Relaxed structures: C2/m Ni3Sn4(100) on C2/c Bi2Se3O10(110)

6 cells of Ni3Sn4(100) on 2 of Bi2Se3O10(110), with [021] along [1-12]; the film is strained by +4.4% and −0.5% in the plane and −1.5% along its normal. The learned potential PET-MAD placed the film on the substrate, for up to three pairs of terminations. DFT then relaxed up to 6 Å on each side of the interface, with the rest of the substrate held and the rest of the film rigid, and the same atoms of each slab alone.

The interface (24 Bi, 36 Ni, 120 O, 36 Se and 48 Sn atoms), relaxed in r2SCAN+rVV10:
264
Lattice="4.9895 8.1587 0 -11.0677 8.1587 0 0 0 44.8" pbc="T T F"
O -1.883 3.969 6.516
O -4.922 12.128 6.516
Se -0.945 5.338 6.939
Se -3.984 13.496 6.939
O 0.618 4.829 7.135
O -2.421 12.988 7.135
O -4.752 4.721 7.794
O -7.791 12.88 7.794
Se -5.075 6.401 7.949
Se 2.954 6.401 7.949
O -9.153 8.04 8.289
O -1.125 8.04 8.289
O -6.527 8.93 8.288
O 1.502 8.93 8.288
Bi -3.015 3.434 8.392
O -3.564 6.995 8.381
Bi -6.054 11.593 8.392
O -6.603 15.153 8.381
O -1.405 5.194 8.676
O -4.445 13.353 8.676
Se -7.992 8.956 9.014
Se 0.036 8.956 9.014
O -8.399 10.561 9.021
O -0.371 10.561 9.021
O -0.912 2.332 9.073
O -3.951 10.491 9.073
O -5.968 6.279 9.435
O 2.061 6.279 9.435
Bi 1.12 4.25 9.59
Bi -1.919 12.408 9.59
Bi -2.169 6.79 10.105
Bi -5.208 14.948 10.105
O -3.29 4.762 10.394
O -6.329 12.921 10.394
Se -1.027 1.764 10.628
O -8.043 8.4 10.575
O -0.014 8.4 10.575
Se -4.066 9.923 10.628
O -3.909 8.288 10.754
O 4.119 8.288 10.754
O -2.549 2.007 11.211
O -0.056 5.457 11.177
O -5.588 10.165 11.211
O -3.095 13.616 11.177
O 0.163 2.527 11.451
O -5.617 4.169 11.498
O 2.411 4.169 11.498
O -2.877 10.686 11.451
Se -4.022 4.433 11.936
Se -7.061 12.592 11.936
Bi -6.23 7.69 12.016
Bi 1.799 7.69 12.016
O -4.122 6.107 12.455
O -7.161 14.266 12.455
Se -0.033 4.947 12.853
O -9.845 8.015 12.862
O -1.816 8.015 12.862
Se -3.072 13.106 12.853
O -1.692 5.171 13.169
O -7.426 9.191 13.177
O 0.603 9.191 13.177
O -4.731 13.33 13.169
O -7.301 6.347 13.484
O 0.728 6.347 13.484
Se -9.084 9.415 13.493
Se -1.056 9.415 13.493
O -4.996 8.256 13.891
O 3.033 8.256 13.891
Bi -2.931 6.66 14.309
Bi -5.97 14.819 14.309
Se -2.031 1.76 14.479
Se -5.07 9.919 14.479
O -0.372 1.884 14.846
O -3.677 4.234 14.821
O -3.411 10.043 14.846
O -6.716 12.392 14.821
O 1.613 3.772 15.057
O -1.426 11.931 15.057
O -9.01 8.916 15.185
O -0.981 8.916 15.185
Se -5.046 4.407 15.732
Se -8.085 12.566 15.732
O -1.118 5.97 15.774
O -4.157 14.129 15.774
O -5.132 6.05 15.93
O 2.897 6.05 15.93
O -5.831 9.608 15.983
O 2.198 9.608 15.983
Bi -6.946 7.642 16.232
Bi 1.083 7.642 16.232
Bi 0.867 1.933 16.721
Bi -2.172 10.092 16.721
O -0.946 3.525 17.022
O -3.287 8.125 16.969
O 4.742 8.125 16.969
O -3.985 11.684 17.022
Se -1.032 5.168 17.221
O -8 11.764 17.178
O 0.029 11.764 17.178
Se -4.071 13.326 17.221
O -8.136 8.818 17.768
O -0.108 8.818 17.768
O -7.691 5.803 17.896
O 0.337 5.803 17.896
O -2.401 5.341 18.131
O -5.706 7.691 18.106
O 2.323 7.691 18.106
O -5.44 13.5 18.131
Se -4.047 7.815 18.473
Se 3.981 7.815 18.473
Bi -3.147 2.915 18.644
Bi -6.186 11.073 18.644
O -1.083 1.319 19.061
O -4.122 9.478 19.061
O 1.223 3.228 19.468
Se -8.062 8.318 19.46
Se -0.033 8.318 19.46
O -1.816 11.387 19.468
O -4.387 4.404 19.784
O -9.72 8.542 19.775
O -1.692 8.542 19.775
O -7.426 12.563 19.784
Se -6.045 4.628 20.099
Se 1.983 4.628 20.099
O -7.301 9.718 20.091
O 0.728 9.718 20.091
O -1.956 3.468 20.498
O -4.996 11.627 20.498
Bi 0.097 1.911 20.932
Bi -2.917 9.993 20.936
Se -5.04 13.314 21.006
Se -2.093 5.149 21.061
O -0.44 5.324 21.459
O 4.418 7.548 21.474
O -3.608 7.689 21.532
O -3.46 13.514 21.502
O 2.013 4.083 21.752
O 1.7 7.108 21.752
O -6.277 7.157 21.767
O -1.009 12.299 21.777
Se 3.057 7.76 22.377
O 2.971 9.414 22.42
O -1.126 9.456 22.398
O -2.831 4.825 22.533
Se -4.935 7.795 22.517
O -5.942 12.981 22.478
O -9.187 9.356 22.56
Bi -7.052 10.826 22.622
O -5.084 9.455 22.651
Bi 1.179 10.941 22.771
Bi -6.929 5.343 23.343
Bi 0.541 5.287 23.415
O -0.2 3.179 23.486
O -1.126 7.006 23.592
O -3.302 11.7 23.659
O -9.02 6.956 23.837
Se -0.925 8.609 23.805
O -4.814 7.014 23.938
O 3.28 7.132 23.901
Se -8.963 8.608 24.034
O -0.408 11.899 24.208
O -8.029 12.215 24.215
O 0.614 8.983 24.253
O -7.42 9.118 24.364
O -2.666 2.819 24.618
O -5.712 11.37 24.589
Bi -6.061 13.826 24.564
O -2.019 9.122 24.934
Se -1.053 3.173 25.02
Se -4.064 11.271 25.094
O -1.01 4.859 25.155
O -10.026 9.011 25.197
Se -0.24 11.548 25.902
Se -8.095 11.69 25.887
O -4.2 12.847 25.876
O 1.411 4.167 26.115
O -4.116 4.65 26.245
O -1.684 12.232 26.488
O -7.172 12.996 26.518
Bi -2.346 7.382 26.679
Sn -4.818 8.677 27.695
Sn 1.193 8.745 27.997
Sn 0.943 4.676 28.129
Sn -9.709 8.772 28.067
Sn -4.398 12.812 28.072
Sn -4.002 4.826 28.3
Ni -6.972 12.827 28.541
Ni -1.688 12.755 28.454
Ni -1.278 8.742 28.631
Ni 3.815 8.735 28.702
Ni -7.074 8.815 28.77
Ni -1.467 4.83 28.924
Ni -5.366 10.732 29.237
Ni -5.582 14.86 29.325
Ni 0.213 2.636 29.419
Ni -5.32 6.748 29.404
Ni 0.152 6.738 29.413
Ni -0.031 10.809 29.385
Sn -2.758 10.632 29.518
Sn -7.916 6.643 29.623
Sn 2.797 6.622 29.609
Sn -8.189 10.899 29.618
Sn -2.388 2.613 29.684
Sn -2.579 6.942 29.838
Sn -5.835 12.764 30.937
Sn 0.09 0.547 31.013
Sn -5.548 4.637 30.994
Sn -5.628 8.774 30.973
Sn -0.188 8.755 31.036
Sn -0.115 4.666 31.127
Ni -4.263 10.806 31.705
Ni -4.468 14.854 31.716
Ni 1.438 2.656 31.75
Ni -4.148 6.742 31.777
Ni 1.305 6.709 31.756
Ni 1.09 10.827 31.786
Sn -2.635 4.737 32.587
Sn 2.796 4.71 32.561
Sn -8.13 8.797 32.556
Sn -2.763 8.818 32.57
Sn 2.61 8.803 32.569
Sn -2.982 12.875 32.572
Sn -0.148 2.676 33.734
Sn -5.682 6.756 33.734
Sn -0.329 6.756 33.734
Sn -5.863 10.835 33.734
Sn -0.511 10.835 33.734
Sn -6.045 14.914 33.734
Ni -2.813 2.66 34.247
Ni -8.347 6.74 34.247
Ni -2.995 6.74 34.247
Ni 2.358 6.74 34.247
Ni -8.528 10.819 34.247
Ni -3.176 10.819 34.247
Ni -1.383 4.711 34.977
Ni -6.917 8.79 34.977
Ni -1.564 8.79 34.977
Ni 3.788 8.79 34.977
Ni -7.098 12.869 34.977
Ni -1.746 12.869 34.977
Sn -4.03 4.696 35.511
Sn 1.323 4.696 35.511
Sn -9.564 8.776 35.511
Sn -4.211 8.776 35.511
Sn 1.141 8.776 35.511
Sn -4.393 12.855 35.511
Sn -1.69 2.658 36.736
Sn -7.224 6.737 36.736
Sn -1.872 6.737 36.736
Sn 3.481 6.737 36.736
Sn -7.406 10.817 36.736
Sn -2.053 10.817 36.736
Ni -0.106 0.673 37.346
Ni -5.64 4.752 37.346
Ni -0.288 4.752 37.346
Ni -5.821 8.832 37.346
Ni -0.469 8.832 37.346
Ni -6.003 12.911 37.346
Sn 1.035 2.77 38.219
Sn -4.499 6.849 38.219
Sn 0.853 6.849 38.219
Sn -4.681 10.929 38.219
Sn 0.672 10.929 38.219
Sn -4.862 15.008 38.219

The strained slab of C2/m Ni3Sn4(100) alone (36 Ni and 48 Sn atoms), relaxed in r2SCAN+rVV10:
84
Lattice="4.9895 8.1587 0 -11.0677 8.1587 0 0 0 24" pbc="T T F"
Sn -4.105 4.739 6.98
Sn 1.241 4.739 6.978
Sn -9.638 8.818 6.98
Sn -4.292 8.819 6.978
Sn 1.062 8.818 6.977
Sn -4.471 12.898 6.977
Ni -1.292 4.754 7.681
Ni -6.825 8.834 7.681
Ni -1.469 8.835 7.682
Ni 3.888 8.832 7.681
Ni -7.001 12.915 7.682
Ni -1.647 12.912 7.681
Ni 0.325 2.711 8.294
Ni -5.21 6.791 8.295
Ni 0.141 6.791 8.294
Ni -5.392 10.87 8.294
Ni -0.038 10.87 8.295
Ni -5.571 14.95 8.295
Sn -2.365 2.686 8.552
Sn -7.898 6.766 8.553
Sn -2.548 6.77 8.553
Sn 2.804 6.768 8.551
Sn -8.081 10.85 8.553
Sn -2.73 10.848 8.552
Sn 0.162 0.65 9.945
Sn -5.371 4.729 9.945
Sn -0.02 4.729 9.944
Sn -5.554 8.809 9.944
Sn -0.201 8.809 9.944
Sn -5.735 12.888 9.945
Ni 1.511 2.73 10.665
Ni -4.023 6.809 10.665
Ni 1.329 6.809 10.664
Ni -4.205 10.888 10.664
Ni 1.149 10.888 10.664
Ni -4.385 14.967 10.665
Sn -2.511 4.806 11.477
Sn 2.842 4.806 11.476
Sn -8.045 8.885 11.477
Sn -2.692 8.885 11.477
Sn 2.66 8.885 11.477
Sn -2.873 12.964 11.477
Sn -0.073 2.76 12.647
Sn -5.607 6.839 12.647
Sn -0.255 6.839 12.647
Sn -5.789 10.919 12.647
Sn -0.436 10.919 12.647
Sn -5.97 14.998 12.647
Ni -2.739 2.744 13.16
Ni -8.272 6.823 13.16
Ni -2.92 6.823 13.16
Ni 2.432 6.823 13.16
Ni -8.454 10.903 13.16
Ni -3.101 10.903 13.16
Ni -1.308 4.794 13.89
Ni -6.842 8.874 13.89
Ni -1.49 8.874 13.89
Ni 3.863 8.874 13.89
Ni -7.023 12.953 13.89
Ni -1.671 12.953 13.89
Sn -3.955 4.78 14.424
Sn 1.397 4.78 14.424
Sn -9.489 8.86 14.424
Sn -4.137 8.86 14.424
Sn 1.216 8.86 14.424
Sn -4.318 12.939 14.424
Sn -1.616 2.742 15.648
Sn -7.15 6.821 15.648
Sn -1.797 6.821 15.648
Sn 3.555 6.821 15.648
Sn -7.331 10.9 15.648
Sn -1.979 10.9 15.648
Ni -0.032 0.757 16.259
Ni -5.566 4.836 16.259
Ni -0.213 4.836 16.259
Ni -5.747 8.915 16.259
Ni -0.394 8.916 16.259
Ni -5.928 12.995 16.259
Sn 1.109 2.854 17.132
Sn -4.425 6.933 17.132
Sn 0.928 6.933 17.132
Sn -4.606 11.012 17.132
Sn 0.746 11.012 17.132
Sn -4.788 15.092 17.132
